Relaxed structures from a DFT study of MeOH adsorbed on Co(0001), with a full layer of H in fcc hollows

They can include metastable forms and reference structures, such as a clean host or a free molecule. Learned potentials proposed many of the starting structures, and made any amorphous part.

A slab (CCo64H20O, net moment 115.7 μB), relaxed in r2SCAN+rVV10 with the first 32 atoms held:
86
Lattice="9.8533 0 0 -4.9267 8.5332 0 0 0 24" pbc="T T F"
Co 0 1.422 5
Co 2.463 1.422 5
Co 4.927 1.422 5
Co 7.39 1.422 5
Co -1.232 3.555 5
Co 1.232 3.555 5
Co 3.695 3.555 5
Co 6.158 3.555 5
Co -2.463 5.689 5
Co 0 5.689 5
Co 2.463 5.689 5
Co 4.927 5.689 5
Co -3.695 7.822 5
Co -1.232 7.822 5
Co 1.232 7.822 5
Co 3.695 7.822 5
Co 1.232 0.711 7.001
Co 3.695 0.711 7.001
Co 6.158 0.711 7.001
Co 8.622 0.711 7.001
Co 0 2.844 7.001
Co 2.463 2.844 7.001
Co 4.927 2.844 7.001
Co 7.39 2.844 7.001
Co -1.232 4.978 7.001
Co 1.232 4.978 7.001
Co 3.695 4.978 7.001
Co 6.158 4.978 7.001
Co -2.463 7.111 7.001
Co 0 7.111 7.001
Co 2.463 7.111 7.001
Co 4.927 7.111 7.001
Co 1.207 3.569 9.05
Co -1.256 7.837 9.05
Co 3.669 7.837 9.05
Co -0.024 1.435 9.054
Co 2.437 1.436 9.055
Co 4.902 1.437 9.053
Co 7.364 1.437 9.053
Co -1.259 3.57 9.052
Co 3.67 3.57 9.053
Co 6.133 3.569 9.053
Co -2.49 5.702 9.052
Co -0.026 5.703 9.054
Co 2.438 5.703 9.055
Co 4.902 5.703 9.053
Co -3.72 7.838 9.054
Co 1.206 7.837 9.055
Co 1.206 0.724 11.034
Co 3.679 0.731 11.037
Co 6.134 0.722 11.033
Co 8.589 0.73 11.034
Co -0.036 2.864 11.03
Co 2.449 2.862 11.035
Co 4.896 2.856 11.037
Co 7.372 2.856 11.037
Co -1.255 4.992 11.035
Co 1.207 4.99 11.035
Co 3.67 4.994 11.036
Co 6.133 4.994 11.034
Co -2.485 7.114 11.028
Co -0.026 7.126 11.037
Co 2.441 7.124 11.037
Co 4.899 7.118 11.032
H 1.207 2.182 11.926
H -2.456 8.527 11.927
H 4.877 8.529 11.935
H 4.903 0.013 11.966
H 7.368 0.012 11.963
H 3.663 2.137 11.982
H 6.138 2.147 11.954
H 8.609 2.139 11.975
H -0.023 4.279 11.962
H 2.443 4.277 11.964
H 4.907 4.279 11.959
H 7.368 4.279 11.958
H -1.253 6.409 11.964
H 1.209 6.412 11.959
H 3.675 6.411 11.968
H 6.136 6.422 11.96
O 1.277 0.776 14.166
H 2.137 1.207 14.157
H -2.735 7.425 14.181
H 5.4 7.504 14.607
C -3.493 8.008 14.717
H -3.233 8.047 15.78

A slab (CCo64H20O, net moment 115.7 μB), relaxed in r2SCAN+rVV10 with the first 32 atoms held:
86
Lattice="9.8533 0 0 -4.9267 8.5332 0 0 0 24" pbc="T T F"
Co 0 1.422 5
Co 2.463 1.422 5
Co 4.927 1.422 5
Co 7.39 1.422 5
Co -1.232 3.555 5
Co 1.232 3.555 5
Co 3.695 3.555 5
Co 6.158 3.555 5
Co -2.463 5.689 5
Co 0 5.689 5
Co 2.463 5.689 5
Co 4.927 5.689 5
Co -3.695 7.822 5
Co -1.232 7.822 5
Co 1.232 7.822 5
Co 3.695 7.822 5
Co 1.232 0.711 7.001
Co 3.695 0.711 7.001
Co 6.158 0.711 7.001
Co 8.622 0.711 7.001
Co 0 2.844 7.001
Co 2.463 2.844 7.001
Co 4.927 2.844 7.001
Co 7.39 2.844 7.001
Co -1.232 4.978 7.001
Co 1.232 4.978 7.001
Co 3.695 4.978 7.001
Co 6.158 4.978 7.001
Co -2.463 7.111 7.001
Co 0 7.111 7.001
Co 2.463 7.111 7.001
Co 4.927 7.111 7.001
Co -3.719 7.836 9.05
Co -0.026 1.438 9.052
Co 2.44 1.437 9.054
Co 4.901 1.437 9.054
Co 7.366 1.438 9.052
Co -1.257 3.571 9.053
Co 1.206 3.57 9.053
Co 3.67 3.57 9.05
Co 6.134 3.57 9.054
Co -2.488 5.703 9.054
Co -0.025 5.703 9.053
Co 2.438 5.703 9.055
Co 4.902 5.703 9.055
Co -1.256 7.838 9.055
Co 1.207 7.836 9.05
Co 3.671 7.837 9.054
Co 1.196 0.732 11.027
Co 3.673 0.727 11.032
Co 6.144 0.73 11.03
Co 8.597 0.724 11.034
Co -0.021 2.856 11.035
Co 2.433 2.863 11.036
Co 4.908 2.862 11.034
Co 7.361 2.856 11.037
Co -1.257 4.999 11.038
Co 1.211 4.992 11.033
Co 3.671 4.991 11.037
Co 6.133 4.993 11.035
Co -2.485 7.113 11.036
Co -0.025 7.116 11.037
Co 2.438 7.126 11.036
Co 4.905 7.125 11.037
H 3.67 2.174 11.941
H -2.514 8.53 11.919
H 0.011 8.53 11.93
H 7.371 0.013 11.962
H 9.83 0.014 11.961
H 1.22 2.144 11.969
H 6.129 2.14 11.969
H 8.6 2.146 11.958
H -0.023 4.277 11.954
H 2.443 4.277 11.966
H 4.907 4.28 11.963
H 7.369 4.277 11.958
H -1.252 6.426 11.985
H 1.209 6.414 11.963
H 3.674 6.413 11.96
H 6.14 6.413 11.968
H 1.569 0.694 14.137
H -1.318 8.12 14.051
O 3.657 0.538 14.187
C 2.429 0.973 14.756
H 2.476 2.06 14.809
H 2.287 0.576 15.766

A slab (CCo64H20O, net moment 115.7 μB), relaxed in r2SCAN+rVV10 with the first 32 atoms held:
86
Lattice="9.8533 0 0 -4.9267 8.5332 0 0 0 24" pbc="T T F"
Co 0 1.422 5
Co 2.463 1.422 5
Co 4.927 1.422 5
Co 7.39 1.422 5
Co -1.232 3.555 5
Co 1.232 3.555 5
Co 3.695 3.555 5
Co 6.158 3.555 5
Co -2.463 5.689 5
Co 0 5.689 5
Co 2.463 5.689 5
Co 4.927 5.689 5
Co -3.695 7.822 5
Co -1.232 7.822 5
Co 1.232 7.822 5
Co 3.695 7.822 5
Co 1.232 0.711 7.001
Co 3.695 0.711 7.001
Co 6.158 0.711 7.001
Co 8.622 0.711 7.001
Co 0 2.844 7.001
Co 2.463 2.844 7.001
Co 4.927 2.844 7.001
Co 7.39 2.844 7.001
Co -1.232 4.978 7.001
Co 1.232 4.978 7.001
Co 3.695 4.978 7.001
Co 6.158 4.978 7.001
Co -2.463 7.111 7.001
Co 0 7.111 7.001
Co 2.463 7.111 7.001
Co 4.927 7.111 7.001
Co 3.67 3.57 9.05
Co -3.72 7.836 9.049
Co -0.025 1.436 9.055
Co 2.439 1.436 9.054
Co 4.902 1.435 9.054
Co 7.364 1.435 9.053
Co -1.257 3.57 9.051
Co 1.207 3.57 9.055
Co 6.134 3.57 9.054
Co -2.489 5.702 9.054
Co -0.025 5.704 9.053
Co 2.438 5.704 9.054
Co 4.903 5.702 9.053
Co -1.255 7.837 9.053
Co 1.206 7.836 9.053
Co 3.668 7.836 9.053
Co 1.207 0.723 11.037
Co 3.67 0.726 11.035
Co 6.133 0.73 11.038
Co 8.6 0.725 11.034
Co 4.903 2.849 11.032
Co 7.365 2.849 11.036
Co -0.025 2.858 11.035
Co 2.441 2.858 11.038
Co -1.25 4.996 11.038
Co 1.208 4.989 11.033
Co 3.661 4.998 11.034
Co 6.134 4.989 11.03
Co -2.477 7.129 11.029
Co -0.03 7.123 11.039
Co 2.445 7.121 11.038
Co 4.889 7.13 11.031
H -2.456 4.261 11.938
H 4.876 4.265 11.928
H 6.132 6.441 11.916
H 2.442 0.013 11.961
H 4.906 0.012 11.961
H 7.367 0.011 11.956
H 9.833 0.009 11.966
H 1.21 2.144 11.96
H 3.674 2.144 11.964
H 8.598 2.144 11.964
H 6.14 2.156 11.975
H -0.022 4.28 11.964
H 2.443 4.278 11.964
H -1.262 6.403 11.979
H 1.211 6.414 11.956
H 3.685 6.406 11.979
O 6.081 5.012 14.204
H -2.899 6.917 14.237
H 6.941 4.591 14.288
H 5.213 6.809 14.545
C 6.173 6.329 14.733
H -3.494 6.32 15.812

A slab (CCo64H20O, net moment 115.7 μB), relaxed in r2SCAN+rVV10 with the first 32 atoms held:
86
Lattice="9.8533 0 0 -4.9267 8.5332 0 0 0 24" pbc="T T F"
Co 0 1.422 5
Co 2.463 1.422 5
Co 4.927 1.422 5
Co 7.39 1.422 5
Co -1.232 3.555 5
Co 1.232 3.555 5
Co 3.695 3.555 5
Co 6.158 3.555 5
Co -2.463 5.689 5
Co 0 5.689 5
Co 2.463 5.689 5
Co 4.927 5.689 5
Co -3.695 7.822 5
Co -1.232 7.822 5
Co 1.232 7.822 5
Co 3.695 7.822 5
Co 1.232 0.711 7.001
Co 3.695 0.711 7.001
Co 6.158 0.711 7.001
Co 8.622 0.711 7.001
Co 0 2.844 7.001
Co 2.463 2.844 7.001
Co 4.927 2.844 7.001
Co 7.39 2.844 7.001
Co -1.232 4.978 7.001
Co 1.232 4.978 7.001
Co 3.695 4.978 7.001
Co 6.158 4.978 7.001
Co -2.463 7.111 7.001
Co 0 7.111 7.001
Co 2.463 7.111 7.001
Co 4.927 7.111 7.001
Co -0.026 1.437 9.052
Co 2.438 1.436 9.053
Co 4.901 1.437 9.054
Co 7.365 1.437 9.054
Co -1.258 3.571 9.054
Co 1.206 3.57 9.052
Co 3.671 3.571 9.053
Co 6.133 3.57 9.053
Co -2.489 5.704 9.054
Co -0.026 5.704 9.055
Co 2.438 5.703 9.053
Co 4.902 5.703 9.054
Co -3.72 7.836 9.053
Co -1.257 7.837 9.054
Co 1.206 7.837 9.055
Co 3.67 7.837 9.053
Co 1.211 0.72 11.026
Co 3.668 0.726 11.041
Co 6.134 0.724 11.033
Co 8.594 0.729 11.04
Co -0.033 2.863 11.036
Co 2.448 2.861 11.026
Co 4.899 2.859 11.038
Co 7.367 2.857 11.033
Co -1.253 4.992 11.035
Co 1.204 4.991 11.036
Co 3.672 4.993 11.034
Co 6.132 4.994 11.037
Co -2.489 7.126 11.039
Co -0.024 7.125 11.035
Co 2.439 7.126 11.037
Co 4.902 7.12 11.032
H 9.823 0.005 11.946
H 1.211 2.156 11.924
H 2.447 0.011 11.966
H 4.904 0.013 11.96
H 7.372 0.013 11.966
H 3.674 2.143 11.968
H 6.134 2.147 11.956
H 8.604 2.144 11.975
H -0.018 4.273 11.971
H 2.442 4.283 11.954
H 4.905 4.278 11.963
H 7.366 4.282 11.955
H -1.254 6.412 11.96
H 1.211 6.411 11.961
H 3.673 6.411 11.961
H 6.138 6.414 11.965
H 0.045 1.537 13.723
H 1.992 2.86 14.14
O 0.563 1.375 14.518
C 1.219 2.583 14.87
H 0.517 3.419 14.969
H 1.698 2.414 15.832

A slab (CCo64H20O, net moment 98.7 μB), relaxed in rev-vdW-DF2 with the first 32 atoms held:
86
Lattice="9.8918 0 0 -4.9459 8.5665 0 0 0 24.0936" pbc="T T F"
Co 0 1.428 5.02
Co 2.473 1.428 5.02
Co 4.946 1.428 5.02
Co 7.419 1.428 5.02
Co -1.237 3.569 5.02
Co 1.237 3.569 5.02
Co 3.709 3.569 5.02
Co 6.182 3.569 5.02
Co -2.473 5.711 5.02
Co 0 5.711 5.02
Co 2.473 5.711 5.02
Co 4.946 5.711 5.02
Co -3.709 7.853 5.02
Co -1.237 7.853 5.02
Co 1.237 7.853 5.02
Co 3.709 7.853 5.02
Co 1.237 0.714 7.028
Co 3.709 0.714 7.028
Co 6.182 0.714 7.028
Co 8.656 0.714 7.028
Co 0 2.855 7.028
Co 2.473 2.855 7.028
Co 4.946 2.855 7.028
Co 7.419 2.855 7.028
Co -1.237 4.997 7.028
Co 1.237 4.997 7.028
Co 3.709 4.997 7.028
Co 6.182 4.997 7.028
Co -2.473 7.139 7.028
Co 0 7.139 7.028
Co 2.473 7.139 7.028
Co 4.946 7.139 7.028
Co -0.001 1.428 9.05
Co 2.472 1.429 9.05
Co 4.945 1.429 9.047
Co 7.417 1.429 9.047
Co -1.238 3.57 9.046
Co 1.235 3.57 9.048
Co 3.708 3.57 9.047
Co 6.181 3.57 9.049
Co -2.475 5.711 9.045
Co -0.001 5.712 9.048
Co 2.472 5.712 9.048
Co 4.944 5.711 9.047
Co -3.711 7.854 9.049
Co -1.237 7.854 9.047
Co 1.235 7.853 9.048
Co 3.708 7.853 9.047
Co 1.233 0.715 11.034
Co 3.71 0.715 11.028
Co 6.181 0.715 11.029
Co 8.652 0.715 11.029
Co -0.004 2.858 11.026
Co 2.471 2.858 11.029
Co 4.943 2.856 11.03
Co 7.419 2.856 11.03
Co -1.239 4.997 11.028
Co 1.234 4.998 11.03
Co 3.708 4.998 11.029
Co 6.18 4.999 11.028
Co -2.474 7.137 11.023
Co -0.002 7.14 11.03
Co 2.471 7.14 11.03
Co 4.942 7.14 11.027
H 1.229 2.166 11.943
H -3.715 6.434 11.947
H -2.46 8.558 11.936
H 4.925 8.559 11.948
H 4.939 0.004 11.953
H 7.413 0.004 11.952
H -1.237 2.141 11.953
H 3.698 2.14 11.955
H 6.178 2.145 11.951
H -0.007 4.286 11.951
H 2.468 4.285 11.953
H 4.942 4.287 11.952
H 7.413 4.287 11.952
H -1.243 6.426 11.95
H 1.231 6.428 11.952
H 3.706 6.428 11.953
H 2.258 1.136 14.234
H -2.775 7.358 14.211
O 1.371 0.741 14.299
H 5.443 7.541 14.808
C -3.445 7.986 14.826
H -3.079 7.993 15.866

A slab (CCo64H20O, net moment 100.5 μB), relaxed in vdW-DF2 with the first 32 atoms held:
86
Lattice="10.2031 0 0 -5.1016 8.8362 0 0 0 24.852" pbc="T T F"
Co 0 1.472 5.178
Co 2.55 1.472 5.178
Co 5.102 1.472 5.178
Co 7.652 1.472 5.178
Co -1.276 3.681 5.178
Co 1.276 3.681 5.178
Co 3.826 3.681 5.178
Co 6.377 3.681 5.178
Co -2.55 5.891 5.178
Co 0 5.891 5.178
Co 2.55 5.891 5.178
Co 5.102 5.891 5.178
Co -3.826 8.1 5.178
Co -1.276 8.1 5.178
Co 1.276 8.1 5.178
Co 3.826 8.1 5.178
Co 1.276 0.736 7.25
Co 3.826 0.736 7.25
Co 6.377 0.736 7.25
Co 8.928 0.736 7.25
Co 0 2.945 7.25
Co 2.55 2.945 7.25
Co 5.102 2.945 7.25
Co 7.652 2.945 7.25
Co -1.276 5.155 7.25
Co 1.276 5.155 7.25
Co 3.826 5.155 7.25
Co 6.377 5.155 7.25
Co -2.55 7.363 7.25
Co 0 7.363 7.25
Co 2.55 7.363 7.25
Co 5.102 7.363 7.25
Co -0.003 1.474 9.334
Co 2.548 1.474 9.334
Co 5.099 1.475 9.332
Co 7.649 1.475 9.332
Co -1.279 3.683 9.332
Co 1.273 3.683 9.332
Co 3.824 3.683 9.332
Co 6.374 3.683 9.334
Co -2.554 5.891 9.33
Co -0.003 5.892 9.333
Co 2.548 5.892 9.333
Co 5.099 5.892 9.332
Co -3.829 8.102 9.333
Co -1.277 8.102 9.331
Co 1.273 8.101 9.333
Co 3.823 8.101 9.332
Co 1.27 0.74 11.382
Co 3.826 0.74 11.377
Co 6.373 0.739 11.379
Co 8.921 0.739 11.378
Co 5.095 2.947 11.38
Co 7.65 2.947 11.38
Co -0.007 2.95 11.377
Co 2.548 2.95 11.378
Co -1.28 5.156 11.379
Co 1.271 5.157 11.379
Co 3.822 5.157 11.379
Co 6.373 5.158 11.379
Co -2.553 7.362 11.372
Co -0.004 7.366 11.379
Co 2.547 7.366 11.38
Co 5.095 7.364 11.376
H 5.092 0.005 12.273
H 7.644 0.005 12.272
H 1.268 2.234 12.259
H 3.812 2.209 12.276
H 6.369 2.215 12.27
H 8.923 2.211 12.273
H -0.009 4.424 12.271
H 2.543 4.422 12.272
H 5.095 4.423 12.271
H 7.644 4.423 12.271
H -1.285 6.631 12.271
H 1.267 6.632 12.271
H 3.819 6.632 12.273
H 6.369 6.638 12.268
H -2.541 8.831 12.252
H 5.079 8.831 12.261
O 1.346 0.75 14.74
H -2.853 7.672 14.73
H 2.206 1.19 14.828
H 5.61 7.753 15.077
C -3.632 8.233 15.256
H -3.423 8.234 16.329
